Relaxed structures: Sn(100) on MoN(10−11) (δ-MoN structure)

The metal film is strained to fit the substrate, and the learned potential PET-MAD placed it. DFT then relaxed the substrate's upper half and the film's two nearest planes, with the rest of the film rigid.

The strained film alone (40 Sn atoms), relaxed in r2SCAN+rVV10:
40
Lattice="-2.0401 5.3475 0 -14.0164 -5.3475 0 0 0 32.3119" pbc="T T F"
Sn -9.976 -0.743 17.125
Sn -3.084 4.945 17.093
Sn -5.867 3.88 17.669
Sn -7.217 0.299 17.824
Sn -11.535 1.72 17.949
Sn -12.638 -1.763 18.019
Sn -1.558 2.469 17.959
Sn -12.416 -4.727 18.07
Sn -6.64 -2.53 18.116
Sn -4.403 1.372 18.077
Sn -3.865 4.648 20.084
Sn -9.254 -0.473 20.167
Sn -6.649 3.586 20.69
Sn -14.827 -2.595 20.844
Sn -6.461 0.594 20.817
Sn -12.327 1.418 20.836
Sn -11.996 -1.518 20.877
Sn -15.166 0.338 20.92
Sn -3.591 1.69 20.893
Sn -9.544 2.48 20.929
Sn -12.697 -1.784 23.824
Sn -9.894 -0.714 23.824
Sn -7.091 0.355 23.824
Sn -14.418 0.622 23.824
Sn -4.288 1.425 23.824
Sn -11.615 1.692 23.824
Sn -1.484 2.494 23.824
Sn -8.812 2.761 23.824
Sn -6.009 3.831 23.824
Sn -3.205 4.9 23.824
Sn -14.8 -2.586 26.758
Sn -11.997 -1.517 26.758
Sn -9.193 -0.447 26.758
Sn -15.119 0.355 26.758
Sn -6.39 0.622 26.758
Sn -12.316 1.425 26.758
Sn -3.587 1.692 26.758
Sn -9.513 2.494 26.758
Sn -6.709 3.564 26.758
Sn -3.906 4.633 26.758

The substrate's slab alone (48 Mo and 48 N atoms), relaxed in r2SCAN+rVV10:
96
Lattice="-2.0401 5.3475 0 -14.0164 -5.3475 0 0 0 32.3119" pbc="T T F"
N -11.019 -1.142 5.5
N -12.053 1.526 5.521
N -4.025 1.526 5.521
N -5.031 4.206 5.5
Mo -9.969 2.321 5.948
Mo -1.941 2.321 5.948
Mo -11.844 -2.978 5.959
N -13.986 -2.271 6.035
N -5.957 -2.271 6.035
Mo -8.965 -0.358 5.964
Mo -0.937 -0.358 5.964
Mo -12.859 -0.323 5.96
Mo -4.831 -0.323 5.96
N -14.994 0.403 6.04
N -6.966 0.403 6.04
Mo -5.856 2.369 5.959
N -8.989 -1.918 7.401
N -10.025 0.79 7.403
N -1.997 0.79 7.403
N -3.001 3.429 7.401
Mo -14.017 -3.837 7.502
Mo -15.05 -1.127 7.509
Mo -7.021 -1.127 7.509
Mo -8.029 1.51 7.502
Mo -10.037 -3.823 7.6
Mo -11.061 -1.164 7.582
Mo -4.049 1.525 7.6
Mo -5.073 4.184 7.582
N -11.995 -3.05 8.037
N -13.012 -0.368 8.037
N -4.983 -0.368 8.037
N -6.006 2.297 8.037
N -14.793 -2.587 9.15
N -8.805 2.761 9.15
N -13.87 -5.287 9.165
N -7.881 0.061 9.165
Mo -8.772 -1.941 9.602
Mo -13.848 0.828 9.644
Mo -5.819 0.828 9.644
Mo -9.876 0.952 9.602
Mo -1.848 0.952 9.602
Mo -2.784 3.406 9.602
Mo -12.786 -1.815 9.653
Mo -4.758 -1.815 9.653
N -10.764 -1.044 9.768
N -2.736 -1.044 9.768
N -9.87 -3.766 9.885
N -3.882 1.582 9.885
N -12.875 -3.374 11.139
N -13.938 -0.739 11.131
N -5.91 -0.739 11.131
N -6.887 1.973 11.139
Mo -13.946 -5.257 11.298
Mo -14.909 -2.703 11.314
Mo -10.913 -2.551 11.313
Mo -11.898 -0.024 11.308
Mo -3.87 -0.024 11.308
Mo -7.958 0.09 11.298
Mo -8.921 2.644 11.314
Mo -4.925 2.797 11.313
N -8.848 -1.857 11.769
N -9.934 0.804 11.78
N -1.906 0.804 11.78
N -2.86 3.491 11.769
N -11.736 -1.42 12.941
N -12.73 1.265 12.884
N -4.702 1.265 12.884
N -5.748 3.928 12.941
Mo -12.646 -3.34 13.353
Mo -9.701 -0.651 13.429
Mo -13.695 -0.595 13.351
Mo -5.667 -0.595 13.351
Mo -6.657 2.008 13.353
Mo -3.713 4.696 13.429
N -13.716 -5.228 13.52
N -14.711 -2.568 13.525
N -7.728 0.119 13.52
Mo -10.717 2.034 13.453
Mo -2.689 2.034 13.453
N -8.723 2.78 13.525
N -9.744 -2.186 14.897
N -10.759 0.476 14.902
N -2.731 0.476 14.902
N -3.756 3.161 14.897
Mo -11.885 -1.474 14.987
Mo -7.749 -1.439 14.967
Mo -12.907 1.189 14.987
Mo -8.776 1.246 14.981
Mo -4.879 1.189 14.987
Mo -0.748 1.246 14.981
Mo -5.897 3.874 14.987
Mo -1.761 3.908 14.967
N -12.699 -3.326 15.436
N -13.729 -0.646 15.433
N -5.701 -0.646 15.433
N -6.711 2.022 15.436

The strained film alone (40 Sn atoms), relaxed in r2SCAN+rVV10:
40
Lattice="-2.0401 5.3475 0 -14.0164 -5.3475 0 0 0 32.3119" pbc="T T F"
Sn -12.322 -4.536 17.3
Sn -9.519 -3.466 17.3
Sn -6.715 -2.397 17.3
Sn -12.63 -1.591 17.294
Sn -3.912 -1.327 17.3
Sn -9.827 -0.521 17.294
Sn -1.109 -0.258 17.3
Sn -7.024 0.548 17.294
Sn -4.221 1.618 17.294
Sn -1.417 2.687 17.294
Sn -12.93 -4.759 20.216
Sn -10.127 -3.69 20.216
Sn -7.324 -2.62 20.216
Sn -14.823 -2.419 20.211
Sn -4.52 -1.551 20.216
Sn -12.02 -1.349 20.211
Sn -1.717 -0.481 20.216
Sn -9.216 -0.279 20.21
Sn -6.413 0.79 20.21
Sn -3.61 1.86 20.211
Sn -12.312 -4.524 23.22
Sn -9.509 -3.454 23.22
Sn -6.705 -2.385 23.22
Sn -12.631 -1.583 23.22
Sn -3.902 -1.315 23.22
Sn -9.828 -0.513 23.22
Sn -1.099 -0.246 23.22
Sn -7.025 0.556 23.22
Sn -4.221 1.626 23.22
Sn -1.418 2.695 23.22
Sn -13.013 -4.791 26.153
Sn -10.21 -3.722 26.153
Sn -7.406 -2.652 26.153
Sn -14.734 -2.385 26.153
Sn -4.603 -1.583 26.153
Sn -11.931 -1.315 26.153
Sn -1.8 -0.513 26.153
Sn -9.127 -0.246 26.153
Sn -6.324 0.824 26.153
Sn -3.521 1.893 26.153
